Relaxed crystal structures

Mn3Bi (Pmmn), relaxed in r2SCAN:
{"group": "Pmmn", "origin": 2, "cell": {"a": 3.081, "b": 4.429, "c": 12.231}, "sites": [["Mn", "2a", 0.25, 0.25, 0.1619], ["Mn", "2a", 0.25, 0.25, 0.7939], ["Mn", "2b", 0.25, 0.75, 0.0178], ["Bi", "2b", 0.25, 0.75, 0.6347]]}

MoMn7As2 (P4mm), relaxed in r2SCAN:
{"group": "P4mm", "cell": {"a": 3.714, "c": 10.205}, "sites": [["Mn", "1a", 0, 0, -0.0025], ["Mn", "1b", 0.5, 0.5, 0], ["Mn", "2c", 0.5, 0, 0.1854], ["Mn", "2c", 0.5, 0, 0.8145], ["Mo", "1a", 0, 0, 0.3978], ["As", "1b", 0.5, 0.5, 0.3542], ["Mn", "1b", 0.5, 0.5, 0.5998], ["As", "1a", 0, 0, 0.6473]]}

NbMn6FeAs2 (P4mm), relaxed in r2SCAN:
{"group": "P4mm", "cell": {"a": 3.738, "c": 10.397}, "sites": [["Fe", "1a", 0, 0, 0], ["Mn", "1b", 0.5, 0.5, -0.0011], ["Mn", "2c", 0.5, 0, 0.1799], ["Mn", "2c", 0.5, 0, 0.8201], ["Nb", "1a", 0, 0, 0.4037], ["As", "1b", 0.5, 0.5, 0.3551], ["Mn", "1b", 0.5, 0.5, 0.5996], ["As", "1a", 0, 0, 0.6527]]}

NbMn6RuAs2 (P4mm), relaxed in r2SCAN:
{"group": "P4mm", "cell": {"a": 3.74, "c": 10.589}, "sites": [["Ru", "1a", 0, 0, 0], ["Mn", "1b", 0.5, 0.5, -0.0037], ["Mn", "2c", 0.5, 0, 0.1812], ["Mn", "2c", 0.5, 0, 0.8152], ["Nb", "1a", 0, 0, 0.3972], ["As", "1b", 0.5, 0.5, 0.3515], ["Mn", "1b", 0.5, 0.5, 0.5911], ["As", "1a", 0, 0, 0.6459]]}

TaMn6RuAs2 (P4mm), relaxed in r2SCAN:
{"group": "P4mm", "cell": {"a": 3.731, "c": 10.553}, "sites": [["Ru", "1a", 0, 0, 0], ["Mn", "1b", 0.5, 0.5, -0.0038], ["Mn", "2c", 0.5, 0, 0.182], ["Mn", "2c", 0.5, 0, 0.8141], ["Ta", "1a", 0, 0, 0.3959], ["As", "1b", 0.5, 0.5, 0.3529], ["Mn", "1b", 0.5, 0.5, 0.591], ["As", "1a", 0, 0, 0.644]]}
